Relaxed structures from a DFT study of gaseous Cr(PF3)2; name: bis(trifluorophosphine)chromium

They can include metastable forms and fragments. An ion may have rearranged or come apart. Learned potentials proposed many of the starting structures.

The neutral form of Cr(PF3)2 (1 Cr, 6 F and 2 P atoms, quintet), relaxed in ωB97X-D3(BJ):
9
pbc="F F F"
Cr -1.61 -0.178 0.861
F 1.084 -1.814 -0.024
P 0.474 -0.994 1.172
F 1.004 -1.985 2.297
F 1.595 0.085 1.403
F -1.686 1.913 -1.927
P -0.878 0.95 -0.955
F -0.285 0.061 -2.109
F 0.303 1.962 -0.716

The cation of Cr(PF3)2 (1 Cr, 6 F and 2 P atoms, charge +1, sextet), relaxed in ωB97X-D3(BJ):
9
pbc="F F F"
Cr 0.026 -0.031 -0.026
F 2.851 2.009 -0.171
P 2.125 1.078 0.817
F 3.267 0.151 1.272
F 1.957 1.993 2.044
F -3.293 -0.127 -1.087
P -2.118 -1.086 -0.824
F -2.761 -2.116 0.122
F -2.055 -1.872 -2.146

The anion of Cr(PF3)2 (1 Cr, 6 F and 2 P atoms, charge -1, sextet), relaxed in ωB97X-D3(BJ):
9
pbc="F F F"
Cr -1.729 -0.218 0.896
F 1.114 -1.736 -0.063
P 0.411 -0.939 1.13
F 1.059 -1.947 2.235
F 1.529 0.166 1.413
F -1.589 1.895 -1.947
P -0.866 0.882 -0.894
F -0.273 -0.006 -2.082
F 0.346 1.903 -0.687
